Relaxed surfaces of IrGa3O6 (P21/m)

Miller indices refer to the conventional cell with roughly a = 12.4 Å, b = 9.3 Å, c = 5.8 Å, beta = 102.8°. A slab's termination, or an adsorbate's site, needn't be the most stable one. Unless it was free, the lattice is the bulk crystal's, which may come from another functional.

A (100) slab with H2O added as an adsorbate (18 Ga, 2 H, 6 Ir and 37 O atoms), relaxed in r2SCAN with the first 18 atoms held:
63
Lattice="5.8112 0 0 0 9.3263 0 0 0 24.5805" pbc="T T F"
O 1.777 0.681 6.018
O 5.081 0.674 6.004
O 1.776 3.989 6.021
O 5.08 3.992 6.003
O 1.768 6.997 6.027
O 5.072 6.997 6.032
Ir 0.523 2.334 6.092
Ga 0.517 5.495 6.287
Ga 0.518 8.5 6.286
Ga 3.434 0.764 6.868
Ga 3.433 3.903 6.868
Ga 3.421 6.997 6.893
O 3.469 2.334 7.871
O 3.407 5.441 7.9
O 3.407 8.552 7.899
O 0.512 2.334 8.069
O 0.498 5.472 8.197
O 0.503 8.524 8.196
Ga 0.606 0.78 9.094
Ga 0.604 3.889 9.095
Ga 0.591 6.997 9.206
Ga 3.407 2.336 9.821
O 2.194 0.854 9.991
O 2.192 3.82 9.99
Ir 3.469 5.433 9.954
Ir 3.468 8.564 9.955
O 4.818 0.839 10.083
O 4.809 3.824 10.073
O 2.189 6.999 10.097
O 4.798 7.002 10.171
O 3.658 2.327 11.915
O 0.46 2.329 12.006
O 3.658 5.495 12.01
O 3.654 8.498 12.011
Ir 4.992 0.768 12.135
Ir 4.989 3.897 12.128
O 0.445 5.504 12.08
O 0.451 8.488 12.108
Ga 5.055 6.996 12.253
Ga 2.062 2.323 12.884
Ga 2.039 5.448 12.977
Ga 2.054 8.512 12.992
O 2.161 0.785 13.909
O 2.145 3.858 13.886
O 2.092 6.974 13.973
O 5.027 0.777 14.211
O 5.038 3.913 14.19
O 4.984 7.023 14.23
Ga 4.993 2.361 15.184
Ga 5.047 5.449 15.233
Ga 5.197 8.566 15.197
Ga 2.053 0.939 15.795
Ga 2.118 3.897 15.793
O 3.346 2.339 16.06
O 0.828 2.401 16.056
O 3.417 5.321 16.12
O 0.902 5.397 16.062
Ir 2.207 7.006 16.086
O 0.983 8.718 16.104
O 3.563 8.652 16.254
H 3.574 8.461 17.242
O 2.474 7.274 18.04
H 2.951 6.505 18.38

A (100) slab with H2O added as an adsorbate (18 Ga, 2 H, 6 Ir and 37 O atoms), relaxed in r2SCAN with the first 18 atoms held:
63
Lattice="5.8112 0 0 0 9.3263 0 0 0 24.5805" pbc="T T F"
O 1.777 0.681 6.018
O 5.081 0.674 6.004
O 1.776 3.989 6.021
O 5.08 3.992 6.003
O 1.768 6.997 6.027
O 5.072 6.997 6.032
Ir 0.523 2.334 6.092
Ga 0.517 5.495 6.287
Ga 0.518 8.5 6.286
Ga 3.434 0.764 6.868
Ga 3.433 3.903 6.868
Ga 3.421 6.997 6.893
O 3.469 2.334 7.871
O 3.407 5.441 7.9
O 3.407 8.552 7.899
O 0.512 2.334 8.069
O 0.498 5.472 8.197
O 0.503 8.524 8.196
Ga 0.604 0.78 9.094
Ga 0.603 3.889 9.094
Ga 0.587 6.998 9.208
Ga 3.406 2.335 9.819
O 2.191 0.853 9.991
O 2.189 3.818 9.99
Ir 3.465 5.433 9.954
Ir 3.463 8.562 9.955
O 4.811 0.838 10.071
O 4.807 3.828 10.071
O 2.185 6.997 10.101
O 4.794 6.999 10.173
O 3.663 2.331 11.908
O 0.461 2.333 11.991
O 3.652 5.5 12.014
O 3.647 8.494 12.013
Ir 4.992 0.768 12.126
Ir 4.992 3.897 12.126
O 0.45 5.509 12.092
O 0.449 8.48 12.092
Ga 5.048 6.996 12.261
Ga 2.063 2.332 12.873
Ga 2.041 5.458 12.985
Ga 2.039 8.534 12.986
O 2.155 0.8 13.884
O 2.16 3.865 13.883
O 2.08 6.996 14.003
O 5.049 0.775 14.187
O 5.051 3.892 14.187
O 4.97 6.997 14.223
Ga 5.05 2.333 15.183
Ga 5.055 5.427 15.216
Ga 5.052 8.566 15.217
Ga 2.146 0.831 15.783
Ga 2.147 3.836 15.782
Ir 2.166 6.996 16.034
O 0.89 2.334 16.056
O 3.4 2.334 16.059
O 0.901 5.333 16.067
O 3.425 5.329 16.145
O 0.9 8.659 16.068
O 3.425 8.666 16.146
O 2.455 6.998 18.113
H 3.041 6.224 18.179
H 3.042 7.771 18.177

A (100) slab with NH3 added as an adsorbate (18 Ga, 3 H, 6 Ir, 1 N and 36 O atoms), relaxed in r2SCAN with the first 18 atoms held:
64
Lattice="5.8112 0 0 0 9.3263 0 0 0 24.5805" pbc="T T F"
O 1.777 0.681 6.018
O 5.081 0.674 6.004
O 1.776 3.989 6.021
O 5.08 3.992 6.003
O 1.768 6.997 6.027
O 5.072 6.997 6.032
Ir 0.523 2.334 6.092
Ga 0.517 5.495 6.287
Ga 0.518 8.5 6.286
Ga 3.434 0.764 6.868
Ga 3.433 3.903 6.868
Ga 3.421 6.997 6.893
O 3.469 2.334 7.871
O 3.407 5.441 7.9
O 3.407 8.552 7.899
O 0.512 2.334 8.069
O 0.498 5.472 8.197
O 0.503 8.524 8.196
Ga 0.605 0.78 9.094
Ga 0.605 3.889 9.094
Ga 0.589 6.998 9.208
Ga 3.407 2.335 9.819
O 2.192 0.854 9.991
O 2.192 3.819 9.99
Ir 3.468 5.434 9.955
Ir 3.465 8.563 9.956
O 4.813 0.839 10.074
O 4.81 3.829 10.073
O 2.187 6.998 10.1
O 4.796 7 10.173
O 3.662 2.333 11.912
O 0.459 2.333 11.992
O 3.655 5.498 12.013
O 3.651 8.497 12.012
Ir 4.992 0.768 12.129
Ir 4.993 3.898 12.129
O 0.453 5.511 12.098
O 0.45 8.481 12.099
Ga 5.049 6.996 12.261
Ga 2.06 2.335 12.873
Ga 2.046 5.467 12.99
Ga 2.044 8.529 12.989
O 2.135 0.801 13.886
O 2.141 3.868 13.886
O 2.144 6.998 14.002
O 5.042 0.774 14.192
O 5.046 3.892 14.192
O 4.99 6.995 14.229
Ga 5.032 2.333 15.186
Ga 5.015 5.427 15.221
Ga 5.012 8.565 15.221
Ga 2.123 0.828 15.781
Ga 2.125 3.836 15.782
O 0.871 2.333 16.07
O 3.383 2.333 16.064
O 0.846 5.325 16.12
O 3.377 5.324 16.124
Ir 2.105 6.994 16.071
O 0.846 8.664 16.119
O 3.375 8.667 16.121
N 2.01 6.984 18.101
H 1.483 6.163 18.394
H 1.517 7.82 18.412
H 2.926 6.96 18.538

A (100) slab with NH3 added as an adsorbate (18 Ga, 3 H, 6 Ir, 1 N and 36 O atoms), relaxed in r2SCAN with the first 18 atoms held:
64
Lattice="5.8112 0 0 0 9.3263 0 0 0 24.5805" pbc="T T F"
O 1.777 0.681 6.018
O 5.081 0.674 6.004
O 1.776 3.989 6.021
O 5.08 3.992 6.003
O 1.768 6.997 6.027
O 5.072 6.997 6.032
Ir 0.523 2.334 6.092
Ga 0.517 5.495 6.287
Ga 0.518 8.5 6.286
Ga 3.434 0.764 6.868
Ga 3.433 3.903 6.868
Ga 3.421 6.997 6.893
O 3.469 2.334 7.871
O 3.407 5.441 7.9
O 3.407 8.552 7.899
O 0.512 2.334 8.069
O 0.498 5.472 8.197
O 0.503 8.524 8.196
Ga 0.605 0.78 9.094
Ga 0.604 3.889 9.095
Ga 0.589 6.998 9.208
Ga 3.407 2.334 9.819
O 2.193 0.853 9.991
O 2.192 3.818 9.989
Ir 3.468 5.433 9.954
Ir 3.466 8.563 9.955
O 4.814 0.838 10.075
O 4.809 3.829 10.074
O 2.187 6.997 10.099
O 4.796 6.999 10.173
O 3.661 2.331 11.912
O 0.461 2.332 11.988
O 3.655 5.496 12.012
O 3.65 8.498 12.012
Ir 4.993 0.767 12.128
Ir 4.992 3.896 12.128
O 0.451 5.51 12.096
O 0.45 8.479 12.097
Ga 5.049 6.995 12.261
Ga 2.059 2.332 12.873
Ga 2.045 5.465 12.985
Ga 2.043 8.528 12.988
O 2.135 0.799 13.886
O 2.14 3.867 13.885
O 2.14 6.995 13.999
O 5.043 0.772 14.192
O 5.045 3.892 14.191
O 4.983 6.994 14.228
Ga 5.032 2.332 15.184
Ga 5.011 5.426 15.221
Ga 5.009 8.563 15.222
Ga 2.122 0.824 15.782
Ga 2.123 3.835 15.781
O 0.87 2.331 16.069
O 3.381 2.331 16.061
O 0.842 5.324 16.123
O 3.375 5.324 16.127
Ir 2.102 6.991 16.068
O 0.844 8.661 16.118
O 3.372 8.663 16.122
N 2.013 6.969 18.095
H 1.407 6.198 18.371
H 1.609 7.841 18.429
H 2.925 6.838 18.52

A (100) slab (18 Ga, 6 Ir and 36 O atoms), relaxed in r2SCAN with the first 18 atoms held:
60
Lattice="5.8112 0 0 0 9.3263 0 0 0 24.5805" pbc="T T F"
O 1.777 0.681 6.018
O 5.081 0.674 6.004
O 1.776 3.989 6.021
O 5.08 3.992 6.003
O 1.768 6.997 6.027
O 5.072 6.997 6.032
Ir 0.523 2.334 6.092
Ga 0.517 5.495 6.287
Ga 0.518 8.5 6.286
Ga 3.434 0.764 6.868
Ga 3.433 3.903 6.868
Ga 3.421 6.997 6.893
O 3.469 2.334 7.871
O 3.407 5.441 7.9
O 3.407 8.552 7.899
O 0.512 2.334 8.069
O 0.498 5.472 8.197
O 0.503 8.524 8.196
Ga 0.602 0.78 9.094
Ga 0.601 3.889 9.094
Ga 0.586 6.998 9.208
Ga 3.405 2.335 9.819
O 2.19 0.852 9.989
O 2.189 3.819 9.988
Ir 3.463 5.434 9.954
Ir 3.462 8.562 9.955
O 4.809 0.837 10.068
O 4.804 3.829 10.068
O 2.184 6.998 10.1
O 4.793 6.999 10.174
O 3.659 2.331 11.907
O 0.457 2.333 11.982
O 3.648 5.501 12.013
O 3.643 8.493 12.012
Ir 4.991 0.768 12.126
Ir 4.989 3.896 12.127
O 0.453 5.511 12.091
O 0.451 8.478 12.09
Ga 5.047 6.996 12.262
Ga 2.056 2.333 12.874
Ga 2.04 5.442 12.986
Ga 2.038 8.55 12.987
O 2.136 0.806 13.885
O 2.143 3.86 13.884
O 2.128 6.996 14.012
O 5.045 0.778 14.182
O 5.044 3.888 14.182
O 4.982 6.996 14.209
Ga 5.031 2.333 15.189
Ga 5.018 5.428 15.213
Ga 5.017 8.566 15.213
Ga 2.122 0.83 15.795
Ga 2.123 3.836 15.794
O 3.38 2.333 16.05
Ir 2.117 6.996 15.989
O 0.872 2.333 16.054
O 0.863 5.342 16.062
O 3.371 5.339 16.08
O 0.862 8.648 16.064
O 3.371 8.655 16.078
